Relaxed crystal structures

KNa7Al8Si8O32 (P1), relaxed in r2SCAN:
{"group": "P1", "cell": {"a": 8.375, "b": 9.87, "c": 9.994, "alpha": 60.87, "beta": 89.93, "gamma": 90.01}, "sites": [["K", "1a", -0.0001, 0.0132, -0.0037], ["Na", "1a", 0.4961, 0.0055, 0.5564], ["Na", "1a", 0.495, 0.4379, 0.9998], ["Na", "1a", 0.49, 0.5657, 0.4486], ["Na", "1a", 0.4951, 0.0025, 0.9355], ["Na", "1a", 0.9921, 0.4399, 0.544], ["Na", "1a", 0.9945, -0.0083, 0.4377], ["Na", "1a", 0.9923, 0.563, 0.9967], ["Al", "1a", 0.3026, 0.3451, 0.3385], ["Al", "1a", 0.3, 0.7551, 0.902], ["Al", "1a", 0.3071, 0.9081, 0.3343], ["Al", "1a", 0.3097, 0.3227, 0.7634], ["Al", "1a", 0.7999, 0.6529, 0.6613], ["Al", "1a", 0.8015, 0.2431, 0.1006], ["Al", "1a", 0.8103, 0.6768, 0.2366], ["Al", "1a", 0.8074, 0.0922, 0.6615], ["Si", "1a", 0.1809, 0.0925, 0.6608], ["Si", "1a", 0.1836, 0.2438, 0.1009], ["Si", "1a", 0.1748, 0.6768, 0.2359], ["Si", "1a", 0.187, 0.6532, 0.6607], ["Si", "1a", 0.6756, 0.3217, 0.7642], ["Si", "1a", 0.6832, 0.7566, 0.9012], ["Si", "1a", 0.68, 0.9068, 0.3378], ["Si", "1a", 0.6876, 0.3454, 0.3384], ["O", "1a", 0.0021, 0.0242, 0.6687], ["O", "1a", 0.0004, 0.3006, 0.0503], ["O", "1a", 0.0008, 0.7261, 0.269], ["O", "1a", 0.0009, 0.6128, 0.6531], ["O", "1a", 0.1699, 0.2256, 0.7114], ["O", "1a", 0.179, 0.7161, 0.058], ["O", "1a", 0.1775, 0.0616, 0.2276], ["O", "1a", 0.2511, 0.1618, 0.4888], ["O", "1a", 0.1994, 0.4925, 0.3506], ["O", "1a", 0.2668, 0.3496, 0.1646], ["O", "1a", 0.2316, 0.8237, 0.5213], ["O", "1a", 0.2206, 0.6478, 0.8233], ["O", "1a", 0.2943, 0.5226, 0.6477], ["O", "1a", 0.2893, 0.2636, 0.9568], ["O", "1a", 0.3114, 0.7768, 0.264], ["O", "1a", 0.3012, 0.9564, 0.7783], ["O", "1a", 0.5007, 0.2648, 0.7399], ["O", "1a", 0.4996, 0.7042, 0.9552], ["O", "1a", 0.5013, 0.972, 0.3361], ["O", "1a", 0.5025, 0.3815, 0.3545], ["O", "1a", 0.6765, 0.9411, 0.7762], ["O", "1a", 0.6866, 0.2825, 0.941], ["O", "1a", 0.6697, 0.7741, 0.2867], ["O", "1a", 0.6946, 0.5062, 0.6488], ["O", "1a", 0.759, 0.6518, 0.8334], ["O", "1a", 0.7505, 0.8354, 0.5109], ["O", "1a", 0.7154, 0.3532, 0.1742], ["O", "1a", 0.7946, 0.4761, 0.3505], ["O", "1a", 0.7356, 0.1737, 0.4751], ["O", "1a", 0.8009, 0.0442, 0.226], ["O", "1a", 0.7951, 0.7353, 0.042], ["O", "1a", 0.8117, 0.2251, 0.7299]]}

KAlSiO4 (P63), relaxed in r2SCAN:
{"group": "P6_3", "cell": {"a": 5.147, "c": 8.777}, "sites": [["K", "2a", 0, 0, 0], ["Al", "2b", "1/3", "2/3", 0.1929], ["Si", "2b", "1/3", "2/3", 0.8108], ["O", "2b", "1/3", "2/3", 0.9951], ["O", "6c", 0.0149, 0.6239, 0.7527]]}
